Relaxed surfaces of Co5Fe4 (I4/mmm)

Miller indices refer to the conventional cell with roughly a = 2.8 Å, c = 25.5 Å. A slab's termination, or an adsorbate's site, needn't be the most stable one. Unless it was free, the lattice is the bulk crystal's, which may come from another functional.

A (110) slab (30 Co and 24 Fe atoms, net moment 125 μB), relaxed in r2SCAN:
54
Lattice="4.0048 0 0 -2.0024 12.7457 0 0 0 24.1519" pbc="T T F"
Co 0 0 7.147
Fe 2.002 1.424 7.058
Co 0 2.842 7.148
Fe 2.002 4.268 7.061
Fe 0 8.478 7.061
Co 2.002 9.904 7.148
Fe 0 11.321 7.058
Co 0 5.681 7.166
Co 2.002 7.065 7.166
Co 2.002 0 9.07
Fe 0 1.42 9.052
Co 2.002 2.831 9.07
Fe 0 4.257 9.067
Co 2.002 5.645 9.071
Co 0 7.101 9.071
Fe 2.002 8.489 9.067
Co 0 9.915 9.07
Fe 2.002 11.325 9.052
Co 0 0 11.079
Fe 2.002 1.419 11.07
Co 0 2.825 11.08
Fe 2.002 4.263 11.079
Co 0 5.653 11.074
Co 2.002 7.093 11.074
Fe 0 8.482 11.079
Co 2.002 9.92 11.08
Fe 0 11.326 11.07
Co 2.002 0 13.073
Fe 0 1.419 13.082
Co 2.002 2.825 13.072
Fe 0 4.263 13.072
Co 2.002 5.653 13.078
Co 0 7.093 13.078
Fe 2.002 8.482 13.072
Co 0 9.92 13.072
Fe 2.002 11.326 13.082
Co 0 0 15.082
Fe 2.002 1.42 15.1
Co 0 2.831 15.082
Fe 2.002 4.257 15.085
Co 0 5.645 15.081
Co 2.002 7.101 15.081
Fe 0 8.489 15.085
Co 2.002 9.915 15.082
Fe 0 11.325 15.1
Co 2.002 0 17.005
Co 2.002 2.842 17.004
Co 2.002 5.681 16.986
Co 0 7.065 16.986
Co 0 9.904 17.004
Fe 0 1.424 17.094
Fe 0 4.268 17.091
Fe 2.002 8.478 17.091
Fe 2.002 11.321 17.094

A (109) slab (30 Co and 24 Fe atoms, net moment 125.1 μB), relaxed in r2SCAN:
54
Lattice="2.8318 0 0 -1.4159 18.0233 0 0 0 24.1867" pbc="T T F"
Fe 1.416 1.997 7.081
Co 1.416 5.994 7.143
Fe 0 8.003 7.086
Fe 0 12.016 7.074
Fe 0 16.026 7.086
Co 0 0 7.168
Co 0 4.015 7.201
Co 1.416 10.01 7.16
Co 1.416 14.02 7.158
Fe 1.416 0.014 9.086
Co 0 1.998 9.071
Co 1.416 4.002 9.113
Fe 0 5.996 9.069
Co 1.416 8.007 9.091
Fe 0 10.012 9.068
Co 1.416 12.016 9.085
Fe 0 14.025 9.067
Co 1.416 16.022 9.087
Co 1.416 2.012 11.099
Fe 0 3.99 11.105
Co 1.416 6.009 11.101
Fe 0 8.006 11.09
Co 1.416 10.013 11.094
Fe 0 12.021 11.087
Co 1.416 14.019 11.084
Fe 0 16.039 11.099
Co 1.416 18.017 11.087
Co 1.416 0.01 13.099
Fe 0 1.988 13.088
Co 1.416 4.008 13.103
Fe 0 6.006 13.1
Co 1.416 8.014 13.092
Fe 0 10.021 13.097
Co 1.416 12.018 13.085
Fe 0 14.037 13.082
Co 1.416 16.015 13.088
Co 1.416 2.005 15.099
Fe 0 4.002 15.12
Co 1.416 6.011 15.101
Fe 0 8.015 15.118
Co 1.416 10.02 15.095
Fe 0 12.031 15.118
Co 1.416 14.026 15.073
Co 0 16.029 15.116
Fe 1.416 18.013 15.101
Co 1.416 0.004 17.019
Co 1.416 4.007 17.029
Co 1.416 8.017 17.026
Co 1.416 12.033 17.044
Co 0 14.012 16.986
Fe 0 2.001 17.101
Fe 0 6.011 17.113
Fe 0 10.024 17.101
Fe 1.416 16.03 17.105

A (001) slab (5 Co and 4 Fe atoms, net moment 20.6 μB), relaxed in r2SCAN:
9
Lattice="2.8318 0 0 0 2.8318 0 0 0 25.4404" pbc="T T F"
Co 0 0 7.153
Fe 1.416 1.416 8.424
Co 0 0 9.916
Fe 1.416 1.416 11.291
Co 0 0 12.72
Fe 1.416 1.416 14.149
Co 0 0 15.525
Fe 1.416 1.416 17.016
Co 0 0 18.288

A (107) slab (25 Co and 20 Fe atoms, net moment 104.3 μB), relaxed in r2SCAN with the first 17 atoms held:
45
Lattice="2.8318 0 0 -1.4159 16.1458 0 0 0 25.0454" pbc="T T F"
Co 1.416 3.977 10.538
Fe 0 1.984 10.782
Co 1.416 0.005 11.037
Fe 1.416 14.143 11.269
Co 0 12.186 11.541
Co 1.416 10.176 11.771
Fe 0 8.219 12.043
Co 1.416 6.212 12.276
Fe 0 4.232 12.53
Co 1.416 2.239 12.774
Fe 0 0.246 13.018
Co 0 14.413 13.272
Fe 1.416 12.405 13.504
Co 0 10.448 13.776
Co 1.416 8.438 14.007
Fe 0 6.481 14.279
Co 1.416 4.473 14.511
Co 0 15.617 7.188
Co 1.416 13.711 7.431
Fe 0 11.655 7.543
Co 1.416 9.699 7.89
Fe 0 7.704 8.061
Co 1.416 5.73 8.38
Fe 0 3.74 8.558
Co 1.416 1.745 8.836
Fe 1.416 15.917 9.027
Co 0 13.912 9.332
Co 1.416 11.922 9.511
Fe 0 9.952 9.793
Co 1.416 7.954 10.045
Fe 0 5.973 10.28
Fe 0 2.489 14.777
Co 1.416 0.498 15.006
Fe 1.416 14.656 15.27
Co 0 12.672 15.502
Fe 1.416 10.678 15.734
Co 0 8.674 16.008
Co 1.416 6.704 16.215
Fe 0 4.727 16.503
Co 1.416 2.721 16.671
Fe 0 0.746 17.002
Co 0 14.896 17.167
Fe 1.416 12.915 17.487
Co 0 10.901 17.643
Fe 1.416 8.966 17.886

A (112) slab (30 Co and 24 Fe atoms, net moment 125.9 μB), relaxed in r2SCAN:
54
Lattice="4.0048 0 0 0 12.9021 0 0 0 25.7844" pbc="T T F"
Co 0 6.688 7.244
Fe 2.002 8.158 7.333
Co 0 9.491 7.616
Fe 2.002 10.886 7.73
Co 0 12.272 8.035
Fe 2.002 0.794 8.157
Co 0 2.182 8.473
Fe 2.002 3.601 8.593
Co 0 4.971 8.863
Co 2.002 6.355 8.946
Fe 0 7.757 9.27
Co 2.002 9.178 9.502
Fe 0 10.58 9.707
Co 2.002 11.978 9.935
Fe 0 0.476 10.131
Co 2.002 1.868 10.363
Fe 0 3.27 10.586
Co 2.002 4.645 10.788
Co 0 6.063 11.028
Fe 2.002 7.425 11.22
Co 0 8.858 11.471
Fe 2.002 10.255 11.689
Co 0 11.661 11.913
Fe 2.002 0.168 12.122
Co 0 1.558 12.351
Fe 2.002 2.977 12.566
Co 0 4.34 12.79
Co 2.002 5.765 12.995
Fe 0 7.128 13.219
Co 2.002 8.547 13.433
Fe 0 9.937 13.662
Co 2.002 11.346 13.871
Fe 0 12.752 14.096
Co 2.002 1.247 14.313
Fe 0 2.68 14.565
Co 2.002 4.042 14.756
Co 0 5.46 14.996
Fe 2.002 6.835 15.199
Co 0 8.237 15.421
Fe 2.002 9.629 15.653
Co 0 11.029 15.849
Fe 2.002 12.428 16.077
Co 0 0.927 16.282
Fe 2.002 2.348 16.515
Co 0 3.75 16.839
Co 2.002 5.134 16.921
Fe 0 6.504 17.191
Co 2.002 7.923 17.311
Fe 0 9.311 17.627
Co 2.002 10.735 17.75
Fe 0 12.122 18.054
Co 2.002 0.614 18.168
Fe 0 1.947 18.451
Co 2.002 3.417 18.541
